Relaxed crystal structures

Sc9Ti3N13 (R3), relaxed in r2SCAN:
{"group": "R3", "cell": {"a": 11.308, "c": 7.653}, "sites": [["Ti", "9b", 0.3046, 0.0814, 0], ["Sc", "9b", 0.7014, 0.9244, -0.0111], ["Sc", "9b", 0.6138, 0.1547, -0.0059], ["Sc", "9b", 0.3836, 0.8456, -0.0147], ["N", "9b", 0.1955, 0.1308, 0.1564], ["N", "9b", 0.1436, 0.9468, 0.8042], ["N", "9b", 0.3142, 0.0785, 0.4852], ["N", "9b", 0.6878, 0.9139, 0.4942], ["N", "3a", 0, 0, 0.4862]]}

Ca4TiN4 (P-1), relaxed in r2SCANh:
{"group": "P-1", "cell": {"a": 5.963, "b": 6.001, "c": 8.945, "alpha": 71.7, "beta": 79.56, "gamma": 67.99}, "sites": [["Ti", "2i", 0.2838, 0.6522, 0.2437], ["Ca", "2i", 0.2612, 0.2705, 0.0189], ["Ca", "2i", 0.7642, 0.5459, 0.3935], ["Ca", "2i", 0.2707, 0.0189, 0.4274], ["Ca", "2i", 0.7716, 0.0792, 0.1767], ["N", "2i", 0.4867, 0.3244, 0.3633], ["N", "2i", 0.0297, 0.7915, 0.3897], ["N", "2i", 0.4814, 0.8648, 0.1959], ["N", "2i", 0.1186, 0.6671, 0.0725]]}

Ca4TiN4 (P-43n), no spin, relaxed in r2SCAN:
{"group": "P-43n", "cell": {"a": 10.233}, "sites": [["Ti", "2a", 0, 0, 0], ["Ti", "6d", 0.25, 0, 0.5], ["Ca", "8e", 0.1595, 0.1595, 0.1595], ["Ca", "24i", 0.4192, 0.1574, 0.3577], ["N", "8e", 0.891, 0.891, 0.891], ["N", "24i", 0.1471, 0.1173, 0.3927]]}

BeTiN2 (P3m1), relaxed in r2SCANh:
{"group": "P3m1", "cell": {"a": 2.934, "c": 4.713}, "sites": [["Ti", "1a", 0, 0, 0], ["N", "1b", "1/3", "2/3", 0.2055], ["Be", "1b", "1/3", "2/3", 0.5593], ["N", "1c", "2/3", "1/3", 0.7158]]}

BeTiN2 (Pna21), relaxed in r2SCANh:
{"group": "Pna2_1", "cell": {"a": 5.424, "b": 6.174, "c": 4.584}, "sites": [["Ti", "4a", 0.097, 0.1261, 0], ["Be", "4a", 0.0766, 0.6239, 0.0224], ["N", "4a", 0.0928, 0.1326, 0.4256], ["N", "4a", 0.0643, 0.6119, 0.3971]]}

BeTiN2 (P63mc), relaxed in r2SCAN:
{"group": "P6_3mc", "cell": {"a": 2.948, "c": 9.429}, "sites": [["Ti", "2b", "1/3", "2/3", 0], ["N", "2a", 0, 0, 0.102], ["Be", "2a", 0, 0, 0.2789], ["N", "2b", "1/3", "2/3", 0.3569]]}

Li5TiN3 (Imm2), relaxed in r2SCANh:
{"group": "Imm2", "cell": {"a": 3.379, "b": 10.18, "c": 4.884}, "sites": [["Ti", "2b", 0.5, 0, 0.218], ["Li", "2b", 0.5, 0, 0.7157], ["Li", "4d", 0, 0.1896, 0.1967], ["Li", "4d", 0, 0.1572, 0.688], ["N", "2a", 0, 0, -0.0076], ["N", "4d", 0, 0.3492, 0.9369]]}

Li5TiN3 (Pmm2), no spin, relaxed in r2SCAN:
{"group": "Pmm2", "cell": {"a": 3.395, "b": 10.404, "c": 4.942}, "sites": [["Ti", "2h", 0.5, 0.1694, 0.22], ["N", "2g", 0, 0.1639, 0.0022], ["N", "1c", 0.5, 0, 0.4345], ["N", "2h", 0.5, 0.3066, 0.4398], ["N", "1b", 0, 0.5, 0.9289], ["Li", "2h", 0.5, 0.1676, 0.72], ["Li", "1d", 0.5, 0.5, 0.1106], ["Li", "1d", 0.5, 0.5, 0.6732], ["Li", "1a", 0, 0, 0.2132], ["Li", "1a", 0, 0, 0.713], ["Li", "2g", 0, 0.3599, 0.2123], ["Li", "2g", 0, 0.3391, 0.7168]]}

Li2TiN2 (Pmma), relaxed in r2SCAN:
{"group": "Pmma", "cell": {"a": 6.638, "b": 3.322, "c": 4.814}, "sites": [["Li", "4i", 0.0601, 0, 0.2588], ["Ti", "2f", 0.25, 0.5, 0.7946], ["N", "2b", 0, 0.5, 0], ["N", "2e", 0.25, 0, 0.5927]]}

Li2TiN2 (Ibca), relaxed in r2SCAN:
{"group": "Ibca", "cell": {"a": 9.654, "b": 9.372, "c": 9.533}, "sites": [["Ti", "16f", 0.1208, 0.1209, 0.1065], ["Li", "16f", 0.1493, 0.4052, 0.1387], ["Li", "16f", 0.0988, 0.1621, 0.3768], ["N", "8a", 0, 0, 0], ["N", "8c", 0.198, 0, 0.25], ["N", "8d", 0.25, 0.2353, 0], ["N", "8e", 0, 0.25, 0.2022]]}

Li2TiN2 (I41/acd), relaxed in r2SCAN:
{"group": "I4_1/acd", "origin": 2, "cell": {"a": 9.429, "c": 19.775}, "sites": [["Ti", "32g", 0.1271, 0.1312, 0.3172], ["N", "32g", 0.2322, 0.2633, 0.3746], ["N", "16d", 0, 0.25, 0.2666], ["N", "16e", 0.2024, 0, 0.25], ["Li", "32g", 0.1421, 0.4111, 0.3002], ["Li", "32g", 0.4015, 0.35, 0.3149]]}
